Relaxed structures: F-43m ZnSe(110) on R-3m CaCN2(11-20)

4 cells of ZnSe(110) on 3 of CaCN2(11-20), with [1-11] along [4-40-1]; the film is strained by +4.3% and +0.2% in the plane and −1.6% along its normal. The learned potential PET-MAD placed the film on the substrate, for up to three pairs of terminations. DFT then relaxed up to 6 Å on each side of the interface, with the rest of the substrate held and the rest of the film rigid, and the same atoms of each slab alone.

The interface (30 C, 30 Ca, 60 N, 40 Se and 40 Zn atoms), relaxed in r2SCAN+rVV10:
200
Lattice="-7.8787 5.8386 0 -8.258 -5.8386 0 0 0 50.4" pbc="T T F"
N -14.466 -0.651 7.021
N -9.087 -0.651 7.021
N -3.708 -0.651 7.021
C -13.43 0.005 6.994
C -8.051 0.005 6.994
C -2.672 0.005 6.994
N -12.392 0.66 7
N -7.013 0.66 7
N -1.634 0.66 7
Ca -9.496 -2.913 7.142
Ca -11.996 2.926 7.142
Ca -6.617 2.926 7.142
Ca -16.126 0.003 8.706
Ca -10.747 0.003 8.706
Ca -5.368 0.003 8.706
N -7.929 -3.416 8.835
C -12.192 -2.915 8.837
C -6.813 -2.915 8.837
N -11.076 -2.415 8.823
N -5.697 -2.415 8.823
N -10.429 2.423 8.835
N -5.05 2.423 8.835
C -9.313 2.923 8.837
N -8.197 3.424 8.823
N -14.577 -0.477 10.632
N -9.198 -0.477 10.632
N -3.819 -0.477 10.632
C -13.446 0.002 10.623
C -8.067 0.002 10.623
C -2.688 0.002 10.623
N -12.315 0.48 10.621
N -6.936 0.48 10.621
N -1.557 0.48 10.621
Ca -9.504 -2.918 10.678
Ca -12.004 2.921 10.678
Ca -6.625 2.921 10.678
N -7.949 -3.403 12.488
C -6.818 -2.919 12.488
N -11.066 -2.435 12.488
N -5.688 -2.435 12.488
Ca -10.758 0 12.488
Ca -5.379 0 12.488
Ca 0 0 12.488
N -10.449 2.435 12.488
N -5.07 2.435 12.488
C -9.318 2.919 12.488
C -3.939 2.919 12.488
N -8.187 3.404 12.488
Ca -9.508 -2.919 14.321
Ca -4.129 -2.919 14.321
N -14.578 -0.484 14.321
N -9.199 -0.484 14.321
N -3.82 -0.484 14.321
C -13.447 0 14.321
C -8.068 0 14.321
C -2.689 0 14.321
N -12.316 0.484 14.321
N -6.938 0.484 14.321
N -1.559 0.484 14.321
Ca -6.629 2.919 14.321
N -7.949 -3.403 16.154
C -6.818 -2.919 16.154
N -11.066 -2.435 16.154
N -5.688 -2.435 16.154
Ca -10.758 0 16.154
Ca -5.379 0 16.154
Ca 0 0 16.154
N -10.449 2.435 16.154
N -5.07 2.435 16.154
C -9.318 2.919 16.154
C -3.939 2.919 16.154
N -8.187 3.404 16.154
Ca -9.508 -2.919 17.988
Ca -4.129 -2.919 17.988
N -14.578 -0.484 17.988
N -9.199 -0.484 17.988
N -3.82 -0.484 17.988
C -13.447 0 17.988
C -8.068 0 17.988
C -2.689 0 17.988
N -12.316 0.484 17.988
N -6.938 0.484 17.988
N -1.559 0.484 17.988
Ca -6.629 2.919 17.988
N -5.691 -2.444 19.721
Ca -8.267 -5.79 19.826
C -6.826 -2.898 19.823
Ca -10.778 -0.045 19.81
Ca -5.389 -0.005 19.773
N -10.416 2.378 19.795
N -5.081 2.441 19.798
C -9.313 2.919 19.797
N -8.212 3.46 19.804
N -7.966 -3.351 19.928
N -11.059 -2.482 19.912
C -3.942 2.899 19.855
N -7.09 0.499 21.491
N -3.75 -0.509 21.585
C -13.492 0.011 21.634
C -8.213 0.03 21.637
N -12.372 0.509 21.608
Ca -11.946 2.921 21.582
Ca -6.697 2.908 21.642
N -14.612 -0.49 21.665
C -2.636 -0.004 21.682
N -9.34 -0.44 21.783
N -1.516 0.495 21.771
Ca -9.534 -2.892 21.851
N -5.984 -2.382 22.733
N -5.019 2.175 23.112
Ca -5.5 -0.083 23.194
C -6.916 -2.925 23.265
C -4.003 2.783 23.343
Ca -16.042 0.04 23.526
Ca -10.986 0.041 23.491
N -11.226 -2.421 23.618
N -8.189 3.196 23.615
C -9.361 2.834 23.665
N -7.902 -3.433 23.845
N -10.555 2.509 23.76
Se -13.641 -0.785 25.423
Zn -3.38 -2.339 25.568
Zn -7.714 -2.474 25.676
Zn -11.441 -2.133 25.678
Se -9.414 -0.752 25.724
Se -1.581 -0.681 25.736
Zn -7.487 3.659 25.668
Se -5.537 -1.156 25.774
Zn -13.541 0.554 27.47
Zn -5.441 0.559 27.504
Se -11.476 1.995 27.521
Se -7.411 2.069 27.506
Se -3.462 2.104 27.501
Se -7.665 -3.856 27.649
Zn -9.445 0.649 27.669
Zn -1.48 0.664 27.714
Zn -11.624 -2.294 29.513
Zn -7.543 -2.282 29.534
Zn -3.563 -2.333 29.485
Se -13.6 -0.848 29.505
Se -5.523 -0.847 29.533
Zn -7.356 3.543 29.504
Se -9.56 -0.883 29.567
Se -1.519 -0.906 29.574
Se -7.643 -3.778 31.482
Zn -13.527 0.622 31.482
Zn -9.493 0.622 31.482
Zn -5.459 0.622 31.482
Zn -1.424 0.622 31.482
Se -11.488 2.06 31.482
Se -7.453 2.06 31.482
Se -3.419 2.06 31.482
Zn -11.605 -2.298 33.446
Zn -7.571 -2.298 33.446
Zn -3.536 -2.298 33.446
Se -13.6 -0.859 33.446
Se -9.565 -0.859 33.446
Se -5.531 -0.859 33.446
Se -1.497 -0.859 33.446
Zn -7.381 3.541 33.446
Se -7.643 -3.778 35.41
Zn -13.527 0.622 35.41
Zn -9.493 0.622 35.41
Zn -5.459 0.622 35.41
Zn -1.424 0.622 35.41
Se -11.488 2.06 35.41
Se -7.453 2.06 35.41
Se -3.419 2.06 35.41
Zn -11.605 -2.298 37.375
Zn -7.571 -2.298 37.375
Zn -3.536 -2.298 37.375
Se -13.6 -0.859 37.374
Se -9.565 -0.859 37.374
Se -5.531 -0.859 37.374
Se -1.497 -0.859 37.374
Zn -7.381 3.541 37.375
Se -7.641 -3.763 39.35
Zn -13.522 0.631 39.314
Zn -9.488 0.631 39.314
Zn -5.454 0.631 39.314
Zn -1.42 0.631 39.314
Se -11.486 2.076 39.35
Se -7.452 2.076 39.35
Se -3.418 2.076 39.35
Se -13.601 -0.859 41.291
Se -9.567 -0.859 41.291
Se -5.533 -0.859 41.291
Se -1.499 -0.859 41.291
Zn -11.606 -2.299 41.368
Zn -7.572 -2.299 41.368
Zn -3.538 -2.299 41.368
Zn -7.382 3.539 41.368
Zn -9.654 -4.798 42.76
Zn -13.498 1.041 42.76
Zn -9.464 1.041 42.76
Zn -5.43 1.041 42.76
Se -7.634 -3.676 43.377
Se -11.478 2.162 43.377
Se -7.444 2.162 43.377
Se -3.41 2.162 43.377

The strained slab of F-43m ZnSe(110) alone (40 Se and 40 Zn atoms), relaxed in r2SCAN+rVV10:
80
Lattice="-7.8787 5.8386 0 -8.258 -5.8386 0 0 0 32" pbc="T T F"
Se -13.588 -0.739 7.052
Se -9.555 -0.739 7.052
Se -5.521 -0.739 7.051
Se -1.486 -0.739 7.051
Zn -11.574 -1.859 7.669
Zn -7.541 -1.858 7.67
Zn -3.506 -1.859 7.669
Zn -7.35 3.981 7.669
Se -7.642 -3.76 9.138
Zn -13.526 0.639 9.061
Zn -9.492 0.639 9.061
Zn -5.458 0.639 9.06
Zn -1.423 0.639 9.06
Se -11.487 2.078 9.138
Se -7.453 2.079 9.138
Se -3.418 2.078 9.138
Zn -11.598 -2.269 11.114
Zn -7.564 -2.269 11.114
Zn -3.53 -2.269 11.114
Se -13.597 -0.824 11.079
Se -9.563 -0.824 11.079
Se -5.528 -0.824 11.079
Se -1.494 -0.824 11.079
Zn -7.375 3.57 11.114
Se -7.642 -3.761 13.053
Zn -13.526 0.638 13.054
Zn -9.492 0.638 13.054
Zn -5.457 0.638 13.054
Zn -1.423 0.638 13.054
Se -11.486 2.077 13.053
Se -7.452 2.077 13.053
Se -3.418 2.077 13.053
Zn -11.603 -2.281 15.018
Zn -7.569 -2.281 15.018
Zn -3.535 -2.281 15.018
Se -13.598 -0.842 15.018
Se -9.564 -0.842 15.018
Se -5.53 -0.842 15.018
Se -1.496 -0.842 15.018
Zn -7.379 3.558 15.018
Se -7.642 -3.761 16.982
Zn -13.526 0.638 16.982
Zn -9.492 0.638 16.982
Zn -5.457 0.638 16.982
Zn -1.423 0.638 16.982
Se -11.486 2.077 16.982
Se -7.452 2.077 16.982
Se -3.418 2.077 16.982
Zn -11.603 -2.281 18.947
Zn -7.569 -2.281 18.947
Zn -3.535 -2.281 18.947
Se -13.598 -0.842 18.946
Se -9.564 -0.842 18.946
Se -5.53 -0.842 18.946
Se -1.496 -0.842 18.946
Zn -7.379 3.558 18.947
Se -7.64 -3.746 20.922
Zn -13.521 0.648 20.886
Zn -9.487 0.648 20.886
Zn -5.452 0.648 20.886
Zn -1.418 0.648 20.886
Se -11.485 2.093 20.922
Se -7.45 2.093 20.922
Se -3.416 2.093 20.922
Zn -11.605 -2.283 22.94
Zn -7.571 -2.283 22.94
Zn -3.536 -2.283 22.94
Se -13.6 -0.842 22.863
Se -9.566 -0.842 22.863
Se -5.532 -0.843 22.863
Se -1.497 -0.843 22.863
Zn -7.381 3.556 22.94
Zn -9.652 -4.781 24.331
Zn -13.497 1.058 24.331
Zn -9.463 1.058 24.331
Zn -5.428 1.058 24.331
Se -7.632 -3.66 24.949
Se -11.477 2.179 24.949
Se -7.443 2.179 24.949
Se -3.408 2.179 24.949
